Relaxed surfaces of CaFe2Sb2P6O24 (R-3)

Miller indices refer to the conventional cell with roughly a = 8.4 Å, c = 22.5 Å. A slab's termination, or an adsorbate's site, needn't be the most stable one. Unless it was free, the lattice is the bulk crystal's, which may come from another functional.

A (0001) slab (2 Ca, 4 Fe, 48 O, 12 P and 4 Sb atoms), relaxed in r2SCAN+U:
70
Lattice="8.2831 0 0 -4.1415 7.1734 0 0 0 30.8443" pbc="T T F"
O 1.837 0.095 8.496
O 7.282 1.544 8.496
O 3.305 5.535 8.496
Fe 0 0 8.854
P 2.574 0.043 9.855
P 6.959 2.207 9.855
P 2.892 4.923 9.855
O -1.222 3.669 9.98
O 1.575 4.281 9.98
O -0.353 6.397 9.98
O 2.785 1.529 10.258
O 5.566 1.647 10.258
O 4.073 3.997 10.258
O -0.22 1.507 10.788
O 2.947 6.23 10.788
O -2.727 6.61 10.788
Sb 4.142 2.391 11.362
Ca 0 4.782 11.55
Sb 0 0 12.078
O 4.319 0.786 12.473
O 2.663 3.04 12.473
O 5.443 3.347 12.473
O 6.783 0.645 13.126
O 1.309 0.977 13.126
O 4.333 5.551 13.126
P 5.319 0.292 13.569
P 1.735 2.421 13.569
O 0.528 3.34 13.578
P 5.371 4.46 13.569
O -1.513 5.046 13.578
O 0.985 5.961 13.578
O 5.075 0.997 14.87
O 2.467 2.28 14.87
O 4.882 3.897 14.87
Fe 0 4.782 14.957
Fe 4.142 2.391 15.888
O -0.74 3.276 15.975
O 1.674 4.894 15.975
O -0.934 6.176 15.975
O 3.157 1.212 17.267
O 5.655 2.128 17.267
P -1.229 2.713 17.276
O 3.613 3.833 17.267
P 2.406 4.752 17.276
P -1.177 6.881 17.276
O -0.191 1.622 17.719
O 2.833 6.197 17.719
O -2.641 6.528 17.719
O -1.301 3.826 18.371
O 1.479 4.133 18.371
O -0.177 6.387 18.371
Sb 0 0 18.767
Ca 4.142 2.391 19.295
Sb 0 4.782 19.483
O 6.868 0.563 20.057
O 1.195 0.944 20.057
O 4.361 5.667 20.057
O 0.068 3.176 20.587
O -1.425 5.526 20.587
O 1.357 5.644 20.587
O 4.495 0.776 20.865
O 2.566 2.893 20.865
O 5.364 3.505 20.865
P 1.249 2.25 20.99
P -2.817 4.966 20.99
P 1.568 7.13 20.99
Fe 0 0 21.991
O 0.836 1.639 22.349
O -3.14 5.63 22.349
O 2.304 7.078 22.349

A (10-14) slab (3 Ca, 6 Fe, 72 O, 18 P and 6 Sb atoms), relaxed in r2SCAN+U:
105
Lattice="8.2831 0 0 0 12.1364 0 0 0 28.2498" pbc="T T F"
O 3.702 7.658 7.503
O 2.107 9.633 7.677
Sb 4.126 0.189 7.819
O 4.996 4.461 7.762
O 4.38 10.054 7.868
O 6.578 2.463 7.961
O 4.084 2.201 8.195
Fe 3.989 5.967 8.246
P 3.378 8.957 8.26
P 5.312 3.109 8.415
O 7.049 10.108 8.437
O 2.261 5.416 8.674
O 5.63 12.128 9.139
O 2.816 0.122 9.3
O 0.433 3.785 9.324
P 6.444 10.887 9.647
Ca 7.85 1.787 9.728
O 5.037 6.506 9.682
P 1.607 4.573 9.769
O 3.273 8.727 9.758
O 5.467 3.295 10.008
O 2.683 3.567 10.291
O 7.685 11.518 10.271
O 5.67 9.982 10.553
P 2.85 0.275 10.857
O 1.283 5.587 10.915
P 5.362 6.316 11.141
O 1.441 0.706 11.234
O 6.828 5.836 11.173
O 3.904 1.351 11.289
Sb 4.157 3.286 11.513
Fe 4.059 9.348 11.458
O 3.279 11.116 11.499
O 4.421 5.246 11.785
O 7.289 1.408 11.984
O 5.136 7.572 11.959
O 0.734 9.97 12.15
O 8.044 3.691 12.324
Fe 0.021 11.773 12.254
Sb 0.04 5.64 12.408
O 2.617 8.286 12.435
O 0.185 7.589 12.466
O 5.604 3.062 12.805
P 1.202 8.707 12.809
P 7.083 2.6 12.908
O 2.877 3.342 13.005
O 6.654 11.176 13.115
O 4.643 9.653 13.443
O 1.589 5.467 13.611
O 0.924 0.139 13.891
O 7.018 5.762 13.879
Ca 4.145 7.308 14.124
P 5.84 10.35 14.066
P 2.446 4.267 14.182
O 7.363 2.342 14.358
O 1.267 8.857 14.368
O 6.696 9.15 14.639
O 3.644 4.963 14.804
O 1.634 3.439 15.132
O 5.409 11.277 15.241
P 1.204 12.017 15.341
P 7.085 5.911 15.439
O 2.682 11.554 15.444
O 5.671 6.331 15.814
O 8.102 7.029 15.781
Sb 8.247 8.977 15.84
O 0.241 10.927 15.924
Fe 8.267 2.845 15.994
O 7.555 4.648 16.096
O 0.999 1.073 16.264
O 3.151 7.046 16.287
O 3.868 9.371 16.463
Sb 4.131 11.331 16.734
O 5.009 3.502 16.751
Fe 4.227 5.269 16.79
O 4.384 1.129 16.957
O 6.847 1.774 17.013
P 2.925 8.301 17.106
O 1.459 8.783 17.074
O 7.005 9.029 17.335
P 5.438 2.205 17.39
O 2.615 4.636 17.691
O 0.602 3.1 17.977
O 5.607 11.051 17.955
O 2.821 11.321 18.239
Ca 0.433 0.694 18.519
O 5.011 5.89 18.491
P 6.68 10.044 18.48
P 1.845 3.728 18.598
O 3.249 8.111 18.565
O 5.473 2.356 18.949
O 7.854 10.831 18.927
O 2.662 2.486 19.1
O 6.022 9.202 19.574
O 1.245 4.501 19.815
P 2.974 11.508 19.832
P 4.901 5.66 19.989
Fe 4.295 8.651 20.002
O 4.203 0.277 20.055
O 1.709 0.021 20.285
Sb 4.16 2.289 20.426
O 3.897 4.563 20.377
O 3.286 10.156 20.486
O 6.17 4.981 20.575
O 4.578 6.959 20.746

A (01-12) slab (2 Ca, 4 Fe, 48 O, 12 P and 4 Sb atoms), relaxed in r2SCAN+U with the first 27 atoms held:
70
Lattice="8.2831 0 0 0 8.8703 0 0 0 27.1492" pbc="T T F"
O 7.74 0.312 11.357
O 5.422 4.218 11.562
O 5.666 1.516 11.684
Sb 4.142 2.759 11.775
O 2.665 4.035 11.848
Fe 0 7.232 11.799
O 2.865 1.285 12.046
P 1.188 4.153 12.318
P 2.919 8.605 12.305
O 0.878 5.615 12.421
O 1.505 8.284 12.76
O 3.945 8.302 13.433
Ca 0 1.136 13.575
O 0.962 3.364 13.598
O 7.321 7.777 13.552
O 4.338 2.839 13.716
O 6.778 2.857 14.389
O 7.406 5.526 14.729
P 5.364 2.536 14.844
P 7.095 6.988 14.831
O 5.418 0.987 15.103
O 5.618 7.106 15.301
Fe 0 3.91 15.35
Sb 4.142 8.382 15.374
O 2.617 0.755 15.465
O 2.861 6.923 15.587
O 0.543 1.959 15.793
O 3.011 2.722 7.49
O 0.301 6.49 7.589
Ca 3.637 4.701 8.196
O 2.707 6.779 8.415
O 3.481 0.505 8.603
P 2.957 1.905 8.747
P 1.196 6.416 8.748
O 1.488 4.842 9.15
Sb 0.101 3.318 9.319
O 1.537 1.854 9.374
Fe 4.088 7.775 9.432
O 6.955 1.887 9.53
O 6.813 4.611 9.461
O 4.793 5.889 9.725
O 3.878 2.744 9.776
O 5.785 8.603 9.843
O 0.786 7.125 10.031
P 5.948 5.284 10.55
P 6.546 0.82 10.565
O 3.348 7.804 11.122
O 0.276 3.405 11.28
O 6.644 6.321 11.367
O 1.588 4.872 15.815
O 8.05 7.768 15.795
O 4.942 3.349 16.025
P 1.747 1.449 16.585
P 2.377 5.856 16.639
O 7.586 4.154 17.172
O 2.508 2.493 17.349
O 4.443 8.46 17.307
O 3.469 5.209 17.446
O 1.289 0.369 17.637
O 1.449 6.563 17.725
Sb 8.227 7.813 17.685
Fe 4.221 3.402 17.762
O 6.858 0.259 17.967
O 7.032 6.392 18.249
O 4.992 1.784 18.403
P 7.04 4.801 18.416
P 5.283 0.281 18.463
O 5.617 4.412 18.75
O 7.866 4.421 19.658
O 5.108 8.465 19.737

A (2-1-16) slab (4 Ca, 8 Fe, 96 O, 24 P and 8 Sb atoms, net moment 1.2 μB), relaxed in r2SCAN+U with the first 60 atoms held:
140
Lattice="12.1364 0 0 -5.6532 13.186 0 0 0 26.9898" pbc="T T F"
O -2.538 8.032 11.349
O 3.375 9.933 11.445
O -2.148 12.155 11.439
P -0.139 2.884 11.543
P -1.807 6.71 11.519
O 7.082 0.698 11.745
O 9.159 5.687 11.755
O -4.523 12.62 11.844
Sb 5.673 12.839 11.813
Fe -0.368 12.85 11.78
O 3.724 13.117 11.772
P -3.428 11.516 11.883
Ca 7.313 8.339 12.108
P 5.918 5.161 12.333
O -1.234 3.56 12.444
Fe 2.858 3.827 12.436
Sb 8.953 3.838 12.403
O 7.013 4.057 12.372
O 1.061 2.793 12.471
O 5.467 10.99 12.461
P 8.282 0.607 12.673
P 4.297 9.967 12.697
O 4.638 4.522 12.777
O -0.885 6.744 12.771
O 5.028 8.645 12.867
O 4.703 0.933 13.13
O 8.761 2.024 13.099
O 6.341 6.372 13.147
O 0.1 11.465 13.058
O -3.316 10.94 13.342
O 11.459 0.356 13.648
O 1.802 4.924 13.842
O -0.618 9.272 13.891
O 3.44 10.363 13.86
O 2.39 13.017 13.932
O 3.115 2.651 14.123
O 9.028 4.552 14.219
O 3.505 6.774 14.213
P 3.846 1.329 14.293
P -0.139 10.689 14.316
O 2.676 0.306 14.529
O -2.759 7.736 14.545
O 7.082 8.503 14.519
O 1.13 7.239 14.617
Sb -0.81 7.458 14.587
Fe 5.285 7.469 14.554
P 2.225 6.135 14.657
Ca 0.83 2.957 14.882
O 7.013 11.862 15.146
P 5.918 12.966 15.106
O -1.016 5.609 15.234
O 1.061 10.598 15.245
O -1.234 11.365 15.218
Sb -3.183 11.643 15.177
Fe 2.858 11.632 15.21
P 8.282 8.412 15.447
O 4.768 1.363 15.544
P 9.95 4.586 15.471
O 10.681 3.264 15.64
O 4.638 12.327 15.551
O 6.344 9.109 7.505
O 5.432 12.398 7.526
O 0.586 11.593 8.021
O 6.003 6.732 8.184
O 8.175 2.478 8.29
O 3.345 2.19 8.582
O 10.03 4.279 8.554
O 3.956 10.669 8.571
P 6.346 8.24 8.675
O 1.308 5.634 8.775
P 4.628 12.121 8.759
O 3.772 5.323 8.866
Ca 7.03 0.465 9.037
P 8.703 3.635 9.043
O 7.679 4.848 9.028
O 3.52 13.096 8.984
Fe -0.447 4.977 9.148
Sb 5.726 5.078 9.142
P 0.33 10.756 9.23
O 1.436 9.556 9.349
O -1.008 9.964 9.27
O 5.509 3.216 9.518
O 7.614 8.204 9.563
P 2.54 5.852 9.67
Sb 3.318 9.234 9.663
P 4.182 2.2 9.788
O 5.177 8.53 9.759
Fe -2.722 9.288 9.763
O 2.738 7.398 9.852
O 5.56 12.022 10.026
O 4.986 0.93 10.11
O 0.127 3.64 10.274
O -0.979 6.367 10.305
O 8.926 3.209 10.546
O 0.529 11.643 10.465
O 5.82 5.804 10.906
O 2.424 5.261 11.046
O -3.865 10.327 11.036
O -0.608 1.476 11.11
O 3.511 2.698 11.071
O 5.72 6.035 15.944
O 4.632 8.598 15.92
O -3.385 9.82 15.88
O -0.128 0.969 15.954
O 2.324 5.492 16.084
O -0.783 8.087 16.444
O 1.961 12.838 16.525
O 9.122 4.929 16.684
O 8.016 7.655 16.716
O 3.158 10.367 16.88
O -3.071 12.459 16.964
O 5.404 3.898 17.137
Fe 10.865 2.008 17.227
O 2.966 2.766 17.23
P 3.962 9.096 17.202
Sb 4.824 2.062 17.327
P 5.603 5.444 17.32
O 0.529 3.092 17.427
O 2.634 8.081 17.473
O 6.707 1.74 17.641
O 9.15 1.332 17.72
P 7.813 0.54 17.76
Sb 2.417 6.219 17.848
Fe 8.59 6.319 17.842
P -0.56 7.661 17.947
O 0.464 6.448 17.962
Ca 1.114 10.83 17.953
O -1.03 11.386 18.005
O 4.371 5.973 18.123
O 6.835 5.661 18.215
P -2.138 12.361 18.231
P 1.797 3.057 18.314
O 4.186 0.627 18.419
O -1.887 7.017 18.436
O 4.799 9.105 18.408
O -0.032 8.818 18.7
O 2.141 4.564 18.806
O 1.904 12.888 18.969
O 1.799 2.187 19.484
O -2.94 12.083 19.465
